Relaxed structures: Ibam SiSe2(110) on P41212 MgAs4(101)

6 cells of SiSe2(110) on 2 of MgAs4(101), with [1-10] along [010]; the film is strained by −4.6% and −4.9% in the plane and +1.1% along its normal. The learned potential PET-MAD placed the film on the substrate, for up to three pairs of terminations. DFT then relaxed up to 6 Å on each side of the interface, with the rest of the substrate held and the rest of the film rigid, and the same atoms of each slab alone.

The interface (As160Mg40Se96Si48), relaxed in r2SCAN+rVV10:
344
Lattice="10.801 0 0 0 16.7407 0 0 0 60.48" pbc="T T F"
As 3.872 11.186 7.116
As 9.272 11.186 7.116
As 1.795 9.969 7.708
As 7.195 9.969 7.708
Mg 3.457 13.554 7.974
Mg 8.857 13.554 7.974
As 3.459 7.028 8.064
As 8.86 7.028 8.064
As 4.967 15.616 8.177
As 10.368 15.616 8.177
As 3.13 0.375 8.789
As 8.53 0.375 8.789
Mg 1.839 5.092 8.77
Mg 7.239 5.092 8.77
As 0.053 11.122 9.06
As 5.454 11.122 9.06
As 4.634 2.116 9.549
As 10.035 2.116 9.549
As 2.585 8.676 9.629
As 7.986 8.676 9.629
As 1.461 13.088 9.604
As 6.862 13.088 9.604
As 5.028 6.156 9.682
As 10.428 6.156 9.682
As 2.719 3.311 10.342
As 8.12 3.311 10.342
As 0.229 14.995 10.433
As 5.63 14.995 10.433
As 0.662 7.936 10.954
As 6.063 7.936 10.954
As 2.185 16.362 10.962
As 7.586 16.362 10.962
Mg 4.372 10.046 11.32
Mg 9.773 10.046 11.32
As 3.651 5.218 11.509
As 9.052 5.218 11.509
As 2.756 12.34 11.548
As 8.157 12.34 11.548
Mg 0.918 1.871 11.723
Mg 6.318 1.871 11.723
Mg 3.713 14.766 12.531
Mg 9.113 14.766 12.531
As 0.124 4.321 12.683
As 5.524 4.321 12.683
As 0.946 11.466 12.913
As 6.346 11.466 12.913
Mg 1.634 6.549 13.082
Mg 7.035 6.549 13.082
As 4.862 0.358 13.335
As 10.263 0.358 13.335
As 3.238 8.728 13.335
As 8.639 8.728 13.335
As 3.061 1.871 13.949
As 8.461 1.871 13.949
As 5.277 13.215 14.22
As 10.677 13.215 14.22
As 5.04 7.905 14.745
As 10.44 7.905 14.745
As 2.34 10.503 14.714
As 7.74 10.503 14.714
As 1.754 14.674 14.673
As 7.155 14.674 14.673
As 4.455 3.734 14.787
As 9.855 3.734 14.787
As 2.577 5.192 15.239
As 7.977 5.192 15.239
As 0.361 16.536 15.511
As 5.761 16.536 15.511
As 2.162 1.309 16.125
As 7.563 1.309 16.125
As 0.538 9.679 16.125
As 5.939 9.679 16.125
Mg 4.334 11.858 16.378
Mg 9.735 11.858 16.378
As 3.646 6.942 16.546
As 9.047 6.942 16.546
As 2.824 14.087 16.776
As 8.224 14.087 16.776
Mg 1.066 3.671 16.915
Mg 6.467 3.671 16.915
Mg 3.766 16.479 17.656
Mg 9.167 16.479 17.656
As 0.124 6.063 17.795
As 5.524 6.063 17.795
As 0.946 13.208 18.025
As 6.346 13.208 18.025
Mg 1.634 8.292 18.193
Mg 7.035 8.292 18.193
As 4.862 2.1 18.446
As 10.263 2.1 18.446
As 3.238 10.47 18.447
As 8.639 10.47 18.447
As 3.061 3.614 19.061
As 8.461 3.614 19.061
As 5.277 14.957 19.332
As 10.677 14.957 19.332
As 2.34 12.245 19.826
As 7.74 12.245 19.826
As 1.754 16.416 19.784
As 7.155 16.416 19.784
As 4.455 5.476 19.898
As 9.855 5.476 19.898
As 5.04 9.647 19.857
As 10.44 9.647 19.857
As 2.577 6.935 20.351
As 7.977 6.935 20.351
As 0.361 1.537 20.622
As 5.761 1.537 20.622
As 2.162 3.051 21.236
As 7.563 3.051 21.236
As 0.538 11.422 21.236
As 5.939 11.422 21.236
Mg 4.334 13.6 21.49
Mg 9.735 13.6 21.49
As 3.646 8.684 21.658
As 9.047 8.684 21.658
As 2.824 15.829 21.888
As 8.224 15.829 21.888
Mg 1.066 5.413 22.027
Mg 6.467 5.413 22.027
Mg 3.766 1.48 22.768
Mg 9.167 1.48 22.768
As 0.124 7.805 22.907
As 5.524 7.805 22.907
As 0.946 14.95 23.137
As 6.346 14.95 23.137
Mg 1.634 10.034 23.305
Mg 7.035 10.034 23.305
As 4.862 3.843 23.558
As 10.263 3.843 23.558
As 3.238 12.213 23.558
As 8.639 12.213 23.558
As 3.061 5.356 24.172
As 8.461 5.356 24.172
As 5.277 16.699 24.444
As 10.677 16.699 24.444
As 1.754 1.417 24.896
As 7.155 1.417 24.896
As 2.34 13.987 24.938
As 7.74 13.987 24.938
As 4.455 7.218 25.01
As 9.855 7.218 25.01
As 5.04 11.389 24.969
As 10.44 11.389 24.969
As 2.577 8.677 25.463
As 7.977 8.677 25.463
As 0.361 3.28 25.734
As 5.761 3.28 25.734
As 2.162 4.793 26.348
As 7.563 4.793 26.348
As 0.538 13.164 26.348
As 5.939 13.164 26.348
Mg 4.334 15.342 26.601
Mg 9.735 15.342 26.601
As 3.646 10.426 26.77
As 9.047 10.426 26.77
As 2.862 0.85 26.984
As 8.284 0.854 26.98
Mg 0.98 7.109 27.144
Mg 6.412 7.132 27.134
Mg 3.579 3.258 28.035
Mg 8.978 3.255 28.08
As 0.071 9.546 28.116
As 5.481 9.569 28.12
As 0.996 16.71 28.24
As 6.412 16.705 28.22
Mg 1.711 11.864 28.319
Mg 7.105 11.878 28.35
As 4.898 5.537 28.699
As 10.263 5.541 28.814
As 3.396 14.01 28.753
As 8.78 14.013 28.767
As 2.92 6.882 29.194
As 8.279 6.9 29.286
As 5.423 1.806 29.416
As 0.005 1.773 29.506
As 4.178 8.792 30.017
As 5.341 13.298 30.034
As 10.776 13.292 29.983
As 9.577 8.804 30.051
As 2.432 15.797 30.056
As 7.793 15.785 30.081
As 1.917 3.041 30.263
As 7.313 3.032 30.284
As 2.731 10.739 30.524
As 8.182 10.766 30.547
As 5.775 4.818 30.896
As 0.419 4.814 30.983
Mg 4.564 0.215 31.224
Mg 9.977 0.061 31.26
As 2.322 6.299 31.473
As 7.595 6.348 31.548
As 0.884 14.832 31.622
Mg 0.729 8.298 31.733
As 6.19 14.885 31.666
As 4.497 11.868 31.812
As 9.929 11.973 31.828
Mg 5.897 8.266 31.96
As 6.57 10.723 32.412
As 1.181 10.716 32.465
Se 3.435 1.756 33.64
Se 3.687 8.367 33.813
Se 8.71 16.469 33.855
Se 9.094 10.258 34.338
Se 9.13 5.319 34.424
Se 5.511 5.048 34.485
Se 3.706 13.496 34.555
Se 1.985 5.115 34.746
Si 3.739 3.672 34.873
Si 3.808 6.448 35.041
Se 0.162 13.487 35.158
Se 0.186 2.236 35.442
Si 9.177 14.85 35.437
Se 7.451 13.402 35.519
Si 9.143 0.964 35.747
Si 9.274 12.055 35.695
Si 3.772 0.941 35.797
Se 5.607 16.364 35.904
Si 9.402 3.749 36.027
Si 3.965 9.226 35.954
Se 5.749 10.611 35.96
Se 0.398 7.921 36.052
Se 7.539 2.461 36.283
Si 9.479 6.472 36.346
Si 4.023 12.075 36.291
Si 3.923 14.891 36.327
Si 9.401 9.284 36.351
Se 2.303 10.618 36.624
Se 2.146 16.296 36.571
Se 7.754 7.834 36.925
Se 3.857 2.846 37.002
Se 4.012 7.304 37.159
Se 9.329 16.104 37.333
Se 9.539 11.062 37.746
Se 9.862 4.901 37.93
Se 4.298 13.475 38.063
Se 0.695 2.288 39.527
Se 6.095 5.078 39.527
Se 0.695 7.868 39.527
Se 6.095 10.658 39.527
Se 0.695 13.448 39.527
Se 6.095 16.238 39.527
Se 8.101 2.275 40.835
Se 2.7 5.065 40.835
Se 8.101 7.855 40.835
Se 2.7 10.645 40.835
Se 8.101 13.435 40.835
Se 2.7 16.225 40.835
Si 0.995 0.897 41.29
Si 6.38 0.883 41.299
Si 0.98 3.673 41.299
Si 6.395 3.688 41.29
Si 0.995 6.478 41.29
Si 6.38 6.463 41.299
Si 0.98 9.254 41.299
Si 6.395 9.268 41.29
Si 6.38 12.044 41.299
Si 0.995 12.058 41.29
Si 0.98 14.834 41.299
Si 6.395 14.848 41.29
Se 4.676 2.298 41.758
Se 10.077 5.088 41.758
Se 4.676 7.878 41.758
Se 10.077 10.668 41.758
Se 4.676 13.458 41.758
Se 10.077 16.248 41.758
Se 1.28 2.283 43.061
Se 6.681 5.073 43.061
Se 1.28 7.863 43.061
Se 6.681 10.653 43.061
Se 1.28 13.443 43.061
Se 6.681 16.233 43.061
Se 8.475 2.288 44.683
Se 3.074 5.078 44.683
Se 8.475 7.868 44.683
Se 3.074 10.658 44.683
Se 8.475 13.448 44.683
Se 3.074 16.238 44.683
Se 5.08 2.275 45.99
Se 10.48 5.065 45.99
Se 5.08 7.855 45.99
Se 10.48 10.645 45.99
Se 5.08 13.435 45.99
Se 10.48 16.225 45.99
Si 8.775 0.897 46.446
Si 3.375 3.688 46.446
Si 8.775 6.478 46.446
Si 3.375 9.268 46.446
Si 8.775 12.058 46.446
Si 3.375 14.848 46.446
Si 3.36 0.883 46.455
Si 8.76 3.673 46.455
Si 3.36 6.463 46.455
Si 8.76 9.254 46.455
Si 3.36 12.044 46.455
Si 8.76 14.834 46.455
Se 1.656 2.298 46.914
Se 7.056 5.088 46.914
Se 1.656 7.878 46.914
Se 7.056 10.668 46.914
Se 1.656 13.458 46.914
Se 7.056 16.248 46.914
Se 9.06 2.283 48.216
Se 3.66 5.073 48.216
Se 9.06 7.863 48.216
Se 3.66 10.653 48.216
Se 9.06 13.443 48.216
Se 3.66 16.233 48.216
Se 5.453 2.298 49.855
Se 0.052 5.088 49.855
Se 5.453 7.878 49.855
Se 0.052 10.668 49.855
Se 5.453 13.458 49.855
Se 0.052 16.248 49.855
Se 2.022 2.3 51.278
Se 7.422 5.09 51.278
Se 2.022 7.88 51.278
Se 7.422 10.67 51.278
Se 2.022 13.46 51.278
Se 7.422 16.25 51.278
Si 0.281 0.899 51.627
Si 5.68 0.907 51.627
Si 0.28 3.697 51.627
Si 5.681 3.689 51.627
Si 0.281 6.479 51.627
Si 5.68 6.487 51.627
Si 0.28 9.278 51.627
Si 5.681 9.269 51.627
Si 0.281 12.059 51.627
Si 5.68 12.068 51.627
Si 5.681 14.849 51.627
Si 0.28 14.858 51.627
Se 9.343 2.299 51.988
Se 3.942 5.089 51.988
Se 9.343 7.879 51.988
Se 3.942 10.669 51.988
Se 9.343 13.459 51.988
Se 3.942 16.25 51.988
Se 5.911 2.298 53.396
Se 0.511 5.088 53.396
Se 5.911 7.878 53.396
Se 0.511 10.669 53.396
Se 5.911 13.459 53.396
Se 0.511 16.249 53.396
